Relaxed structures: P63/mmc Hf(0001) on P63/mmc Er(0001)

9 cells of Hf(0001) on 7 of Er(0001), with [2-1-10] along [5-4-10]; the film is strained by −1.1% and −1.1% in the plane and +0.4% along its normal. The learned potential PET-MAD placed the film on the substrate, for up to three pairs of terminations. DFT then relaxed up to 6 Å on each side of the interface, with the rest of the substrate held and the rest of the film rigid, and the same atoms of each slab alone.

The interface (Er35Hf45), relaxed in r2SCAN+rVV10:
80
Lattice="-1.7842 9.2712 0 -7.1369 -6.1808 0 0 0 38.4" pbc="T T F"
Er -7.136 -2.074 7.017
Er -3.568 -2.074 7.017
Er -5.352 1.017 7.017
Er -1.784 1.017 7.017
Er -7.136 4.107 7.017
Er -3.568 4.107 7.017
Er -1.784 7.198 7.017
Er -7.136 -4.123 9.79
Er -5.352 -1.033 9.79
Er -1.784 -1.033 9.79
Er -7.136 2.058 9.79
Er -3.568 2.058 9.79
Er -5.352 5.148 9.79
Er -1.784 5.148 9.79
Er -7.137 -2.06 12.678
Er -3.568 -2.06 12.678
Er -5.353 1.03 12.678
Er -1.784 1.03 12.678
Er -7.137 4.121 12.678
Er -3.568 4.121 12.678
Er -1.784 7.211 12.678
Er -5.378 -1.01 15.443
Er -1.818 -1.036 15.425
Er -7.133 2.09 15.433
Er -1.772 5.139 15.427
Er -5.347 5.17 15.443
Er -7.146 -4.136 15.452
Er -3.574 2.061 15.482
Er -1.779 7.199 18.085
Er -7.096 -2.101 18.277
Er -3.604 -2.081 18.286
Er -5.366 1.048 18.283
Er -1.786 0.977 18.276
Er -7.11 4.138 18.3
Er -3.522 4.106 18.269
Hf -5.338 -3.111 20.983
Hf -3.561 2.041 20.974
Hf -2.916 -0.954 21.116
Hf -5.947 -0.08 21.134
Hf -0.524 1.019 21.132
Hf -6.466 2.986 21.123
Hf -1.274 4.089 21.114
Hf -4.183 5.176 21.132
Hf -1.766 7.19 21.128
Hf -5.885 -4.815 23.537
Hf -3.583 -2.73 23.535
Hf -6.542 -1.78 23.536
Hf -1.156 -0.705 23.544
Hf -4.15 0.352 23.536
Hf -7.123 1.343 23.545
Hf -1.787 2.368 23.535
Hf -4.715 3.409 23.536
Hf -2.369 5.487 23.544
Hf -5.335 -3.1 26.084
Hf -2.955 -1.04 26.084
Hf -5.929 -0.01 26.084
Hf -0.577 1.02 26.084
Hf -3.55 2.05 26.084
Hf -6.524 3.08 26.084
Hf -1.171 4.11 26.084
Hf -4.145 5.141 26.084
Hf -1.766 7.201 26.084
Hf -5.932 -4.822 28.653
Hf -3.553 -2.762 28.653
Hf -6.527 -1.732 28.653
Hf -1.174 -0.702 28.653
Hf -4.148 0.328 28.653
Hf -7.122 1.358 28.653
Hf -1.769 2.389 28.653
Hf -4.743 3.419 28.653
Hf -2.364 5.479 28.653
Hf -5.34 -3.111 31.089
Hf -2.961 -1.051 31.089
Hf -5.935 -0.021 31.089
Hf -0.582 1.009 31.089
Hf -3.556 2.039 31.089
Hf -6.53 3.069 31.089
Hf -1.177 4.099 31.089
Hf -4.151 5.13 31.089
Hf -1.772 7.19 31.089

The strained slab of P63/mmc Hf(0001) alone (Hf45), relaxed in r2SCAN+rVV10:
45
Lattice="-1.7842 9.2712 0 -7.1369 -6.1808 0 0 0 23.04" pbc="T T F"
Hf -5.342 -3.144 6.556
Hf -2.963 -1.084 6.556
Hf -5.937 -0.054 6.556
Hf -0.584 0.976 6.556
Hf -3.558 2.007 6.556
Hf -6.531 3.037 6.556
Hf -1.179 4.067 6.556
Hf -4.152 5.097 6.556
Hf -1.773 7.157 6.556
Hf -5.932 -4.847 8.933
Hf -3.553 -2.787 8.933
Hf -6.526 -1.756 8.933
Hf -1.174 -0.726 8.933
Hf -4.147 0.304 8.933
Hf -7.121 1.334 8.933
Hf -1.768 2.364 8.933
Hf -4.742 3.394 8.933
Hf -2.363 5.454 8.933
Hf -5.33 -3.111 11.516
Hf -2.951 -1.051 11.516
Hf -5.925 -0.02 11.516
Hf -0.572 1.01 11.516
Hf -3.546 2.04 11.516
Hf -6.519 3.07 11.516
Hf -1.167 4.1 11.516
Hf -4.14 5.13 11.516
Hf -1.761 7.19 11.516
Hf -5.928 -4.833 14.085
Hf -3.549 -2.773 14.085
Hf -6.522 -1.742 14.085
Hf -1.17 -0.712 14.085
Hf -4.144 0.318 14.085
Hf -7.117 1.348 14.085
Hf -1.765 2.378 14.085
Hf -4.738 3.408 14.085
Hf -2.359 5.468 14.085
Hf -5.336 -3.122 16.521
Hf -2.957 -1.062 16.521
Hf -5.93 -0.031 16.521
Hf -0.578 0.999 16.521
Hf -3.551 2.029 16.521
Hf -6.525 3.059 16.521
Hf -1.172 4.089 16.521
Hf -4.146 5.119 16.521
Hf -1.767 7.179 16.521
